Relaxed structures: Pnma CaTiO3(010) on I-42d ZnSnP2(100)

2 cells of CaTiO3(010) on 1 of ZnSnP2(100), with [001] along [010]; the film is strained by +5.0% and +3.6% in the plane and −2.1% along its normal. The learned potential PET-MAD placed the film on the substrate, for up to three pairs of terminations. DFT then relaxed up to 6 Å on each side of the interface, with the rest of the substrate held and the rest of the film rigid, and the same atoms of each slab alone.

The strained slab of Pnma CaTiO3(010) alone (20 Ca, 60 O and 20 Ti atoms), relaxed in r2SCAN+rVV10:
100
Lattice="5.6306 0 0 0 11.2849 0 0 0 30.24" pbc="T T F"
O 4.499 1.482 6.664
O 4.242 4.303 6.671
O 4.504 7.124 6.663
O 4.241 9.946 6.671
Ti 3.099 0.391 6.981
Ti 0.013 3.209 6.981
Ti 3.103 6.034 6.98
Ti 0.011 8.853 6.98
O 1.723 1.617 7.136
O 1.385 4.437 7.138
O 1.727 7.259 7.136
O 1.385 10.081 7.137
Ca 0.218 0.411 8.528
Ca 2.895 3.233 8.523
Ca 0.221 6.054 8.526
Ca 2.894 8.876 8.524
O 3.433 0.145 8.748
O 5.308 2.953 8.747
O 3.436 5.787 8.747
O 5.309 8.596 8.746
O 1.42 1.427 10.292
O 1.687 4.251 10.276
O 1.422 7.069 10.291
O 1.687 9.893 10.277
Ti 2.935 0.45 10.623
Ti 0.174 3.274 10.618
Ti 2.936 6.092 10.623
Ti 0.174 8.917 10.618
O 4.146 1.787 10.947
O 4.595 4.609 10.937
O 4.147 7.429 10.948
O 4.595 10.252 10.937
O 2.527 0.071 12.445
O 0.609 2.921 12.438
O 2.527 5.714 12.445
O 0.609 8.563 12.438
Ca 0.108 0.517 12.463
Ca 2.975 3.334 12.458
Ca 0.108 6.159 12.463
Ca 2.975 8.976 12.458
O 4.106 1.825 13.976
O 4.596 4.66 14.008
O 4.106 7.468 13.976
O 4.596 10.302 14.008
Ti 2.988 0.379 14.284
Ti 0.217 3.188 14.302
Ti 2.988 6.022 14.284
Ti 0.217 8.831 14.302
O 1.366 1.421 14.599
O 1.72 4.224 14.614
O 1.366 7.063 14.599
O 1.72 9.866 14.614
Ca 0.137 0.052 16.186
O 3.422 0.382 16.177
Ca 2.912 2.844 16.192
O 5.339 3.146 16.17
Ca 0.137 5.694 16.186
O 3.422 6.024 16.177
Ca 2.912 8.486 16.192
O 5.339 8.789 16.17
O 1.389 1.415 17.734
O 1.797 4.296 17.716
O 1.389 7.058 17.734
O 1.797 9.939 17.716
Ti 2.802 0.219 17.996
Ti 2.802 5.862 17.996
Ti 5.615 3.103 18.07
Ti 5.615 8.745 18.07
O 4.629 4.669 18.349
O 4.629 10.312 18.349
O 4.191 1.902 18.356
O 4.191 7.544 18.356
Ca 0.091 0.478 19.844
Ca 2.932 3.264 19.835
Ca 0.091 6.12 19.844
Ca 2.932 8.906 19.835
O 2.52 0.142 19.885
O 0.62 2.956 19.878
O 2.52 5.785 19.885
O 0.62 8.598 19.878
O 4.198 1.924 21.438
O 4.548 4.741 21.448
O 4.198 7.566 21.438
O 4.548 10.383 21.448
Ti 2.954 0.071 21.81
Ti 0.143 2.902 21.806
Ti 2.954 5.713 21.81
Ti 0.143 8.545 21.806
O 1.305 1.43 22.081
O 1.806 4.249 22.085
O 1.305 7.073 22.081
O 1.806 9.892 22.085
Ca 3.109 2.706 23.322
Ca 0 5.535 23.324
Ca 3.109 8.348 23.322
Ca 0 11.177 23.324
O 3.408 0.437 23.575
O 5.335 3.256 23.576
O 3.408 6.08 23.575
O 5.335 8.899 23.576

The interface (20 Ca, 60 O, 32 P, 16 Sn, 20 Ti and 16 Zn atoms), relaxed in r2SCAN+rVV10:
164
Lattice="5.6306 0 0 0 11.2849 0 0 0 56" pbc="T T F"
P 3.415 9.414 7.443
P 1.908 7.796 7.472
Sn 2.365 0.152 8.857
Sn 5.529 8.641 8.895
Zn 2.511 6.189 9.069
Zn 0.534 2.205 9.336
P 1.469 4.253 10.087
P 4.263 1.264 10.272
P 4.208 7.052 10.363
P 1.33 9.898 10.563
Sn 2.878 2.81 11.7
Sn 0.032 5.601 11.742
Zn 2.808 8.47 11.721
Zn 5.595 11.284 11.789
P 4.223 9.874 13.024
P 1.285 1.411 13.147
P 1.531 7.053 13.147
P 4.223 4.232 13.27
Sn 2.815 0 14.555
Zn 0 2.821 14.555
Zn 2.815 5.642 14.555
Sn 0 8.464 14.555
P 1.408 4.232 15.839
P 4.346 1.411 15.963
P 4.1 7.053 15.963
P 1.408 9.874 16.086
Zn 0 0 17.37
Sn 2.815 2.821 17.37
Sn 0 5.642 17.37
Zn 2.815 8.464 17.37
P 4.223 9.874 18.655
P 1.285 1.411 18.778
P 1.531 7.053 18.778
P 4.223 4.232 18.901
Sn 2.815 0 20.186
Zn 0 2.821 20.186
Zn 2.815 5.642 20.186
Sn 0 8.464 20.186
P 1.408 4.232 21.47
P 4.346 1.411 21.593
P 4.1 7.053 21.593
P 1.408 9.874 21.716
Zn 0 0 23.001
Sn 2.815 2.821 23.001
Sn 0 5.642 23.001
Zn 2.815 8.464 23.001
P 4.223 9.874 24.285
P 1.286 1.395 24.421
P 1.534 7.063 24.424
P 4.225 4.222 24.516
Zn 5.614 2.811 25.804
Zn 2.837 5.611 25.814
Sn 5.56 8.431 25.83
Sn 2.824 11.264 25.83
P 1.345 4.257 27.024
P 4.293 1.446 27.267
P 4.212 6.921 27.296
P 1.389 9.845 27.379
Zn 2.274 7.813 28.129
Zn 0.301 0.348 28.414
Sn 2.736 2.952 28.604
Sn 0.478 5.907 28.798
P 3.806 4.778 30.048
P 1.692 1.101 30.128
O 0.842 1.838 31.356
O 4.473 4.015 31.357
O 4.462 9.815 31.541
O 0.837 7.482 31.567
Ca 4.169 7.424 31.727
Ca 1.121 9.822 31.75
Ca 4.204 1.582 31.835
Ca 1.144 4.325 31.791
O 2.793 5.851 32.95
O 2.725 0.26 33.045
O 2.583 3.046 33.089
O 2.572 8.7 33.184
Ti 1.278 7.114 33.291
Ti 4.056 9.925 33.326
Ti 1.325 1.473 33.422
Ti 4.022 4.324 33.415
O 5.611 0.081 33.512
O 5.603 5.616 33.507
O 5.351 2.856 33.62
O 5.317 8.482 33.76
O 1.702 1.679 35.228
O 3.611 4.533 35.222
O 1.688 7.253 35.246
Ca 4.145 1.223 35.297
Ca 1.213 4.11 35.303
Ca 4.122 6.951 35.273
Ca 1.261 9.652 35.3
O 3.625 10.219 35.273
O 5.213 2.771 36.771
O 0.072 5.579 36.803
O 5.213 8.413 36.771
O 0.072 11.221 36.803
Ti 1.324 1.408 37.098
Ti 4.095 4.217 37.08
Ti 1.324 7.05 37.098
Ti 4.095 9.859 37.08
O 2.827 0.372 37.409
O 2.473 3.175 37.395
O 2.827 6.015 37.409
O 2.473 8.818 37.395
O 0.816 1.45 38.966
Ca 4.019 1.752 38.987
O 4.529 4.214 38.972
Ca 1.244 4.544 38.981
O 0.816 7.092 38.966
Ca 4.019 7.395 38.987
O 4.529 9.856 38.972
Ca 1.244 10.186 38.981
O 2.904 0.299 40.512
O 2.496 3.181 40.529
O 2.904 5.942 40.512
O 2.496 8.823 40.529
Ti 3.909 4.377 40.791
Ti 3.909 10.019 40.791
Ti 1.091 1.493 40.865
Ti 1.091 7.135 40.865
O 0.106 5.569 41.145
O 0.106 11.211 41.145
O 5.298 2.694 41.151
O 5.298 8.337 41.151
Ca 4.082 1.262 42.716
O 1.716 1.675 42.696
Ca 1.215 4.079 42.721
O 3.634 4.525 42.703
Ca 4.082 6.905 42.716
O 1.716 7.318 42.696
Ca 1.215 9.722 42.721
O 3.634 10.167 42.703
O 5.214 2.781 44.231
O 0.121 5.608 44.228
O 5.214 8.424 44.231
O 0.121 11.251 44.228
Ti 1.311 1.324 44.516
Ti 4.019 4.152 44.517
Ti 1.311 6.966 44.516
Ti 4.019 9.794 44.517
O 2.865 0.393 44.837
O 2.865 6.035 44.837
O 2.483 3.221 44.855
O 2.483 8.864 44.855
O 0.862 1.571 46.398
O 4.527 4.412 46.397
O 0.862 7.213 46.398
O 4.527 10.055 46.397
Ca 4.04 1.445 46.59
Ca 4.04 7.088 46.59
Ca 1.264 4.272 46.677
Ca 1.264 9.914 46.677
O 2.731 0.051 48.037
O 2.817 2.94 48.016
O 2.731 5.694 48.037
O 2.817 8.582 48.016
Ti 4.051 4.327 48.132
Ti 4.051 9.969 48.132
Ti 1.084 1.517 48.195
Ti 1.084 7.16 48.195
O 5.53 0.181 48.457
O 5.625 2.987 48.456
O 5.53 5.824 48.457
O 5.625 8.629 48.456

The strained slab of Pnma CaTiO3(010) alone (20 Ca, 60 O and 20 Ti atoms), relaxed in r2SCAN+rVV10:
100
Lattice="5.6306 0 0 0 11.2849 0 0 0 30.24" pbc="T T F"
O 1.052 1.348 6.674
O 4.785 4.17 6.674
O 1.052 6.991 6.674
O 4.785 9.812 6.674
Ca 4.473 1.898 6.928
Ca 1.366 4.72 6.932
Ca 4.473 7.54 6.927
Ca 1.365 10.362 6.932
O 3.177 0.365 8.148
O 3.177 6.007 8.148
O 2.663 3.187 8.157
O 2.662 8.829 8.156
Ti 1.512 1.709 8.437
Ti 4.325 4.528 8.436
Ti 1.512 7.352 8.437
Ti 4.325 10.17 8.436
O 5.553 2.675 8.816
O 0.283 5.495 8.82
O 5.552 8.317 8.816
O 0.283 11.137 8.82
Ca 4.368 1.262 10.43
O 1.971 1.655 10.358
Ca 1.499 4.101 10.446
O 3.855 4.501 10.362
Ca 4.368 6.905 10.43
O 1.971 7.298 10.358
Ca 1.5 9.745 10.446
O 3.855 10.143 10.362
O 5.466 2.77 11.882
O 0.325 5.578 11.914
O 5.466 8.413 11.882
O 0.325 11.221 11.914
Ti 1.577 1.407 12.209
Ti 4.348 4.216 12.191
Ti 1.577 7.05 12.209
Ti 4.348 9.859 12.191
O 3.08 0.372 12.52
O 2.726 3.175 12.505
O 3.08 6.014 12.52
O 2.726 8.817 12.505
O 1.069 1.449 14.077
Ca 4.271 1.752 14.098
O 4.782 4.214 14.083
Ca 1.497 4.544 14.092
O 1.069 7.092 14.077
Ca 4.271 7.394 14.098
O 4.782 9.856 14.083
Ca 1.497 10.186 14.092
O 3.156 0.299 15.623
O 2.749 3.181 15.64
O 3.156 5.942 15.623
O 2.749 8.823 15.64
Ti 4.162 4.377 15.902
Ti 4.162 10.019 15.902
Ti 1.344 1.493 15.976
Ti 1.344 7.135 15.976
O 5.551 2.694 16.262
O 0.358 5.569 16.256
O 5.551 8.336 16.262
O 0.358 11.211 16.256
Ca 4.335 1.262 17.827
O 1.969 1.675 17.807
Ca 1.468 4.079 17.832
O 3.886 4.524 17.814
Ca 4.335 6.904 17.827
O 1.969 7.317 17.807
Ca 1.468 9.721 17.832
O 3.886 10.167 17.814
O 5.467 2.781 19.342
O 0.374 5.608 19.339
O 5.467 8.423 19.342
O 0.374 11.25 19.339
Ti 1.564 1.323 19.627
Ti 4.272 4.151 19.628
Ti 1.564 6.966 19.627
Ti 4.272 9.794 19.628
O 3.118 0.393 19.948
O 3.118 6.035 19.948
O 2.736 3.221 19.966
O 2.736 8.863 19.966
O 1.114 1.57 21.509
O 4.78 4.412 21.508
O 1.114 7.213 21.509
O 4.78 10.055 21.508
Ca 4.292 1.445 21.701
Ca 4.292 7.087 21.701
Ca 1.517 4.271 21.788
Ca 1.517 9.914 21.788
O 2.983 0.051 23.148
O 3.07 2.939 23.127
O 2.983 5.693 23.148
O 3.07 8.582 23.127
Ti 4.304 4.326 23.243
Ti 4.304 9.969 23.243
Ti 1.337 1.517 23.306
Ti 1.337 7.159 23.306
O 0.153 0.181 23.568
O 0.247 2.987 23.567
O 0.153 5.823 23.568
O 0.247 8.629 23.567
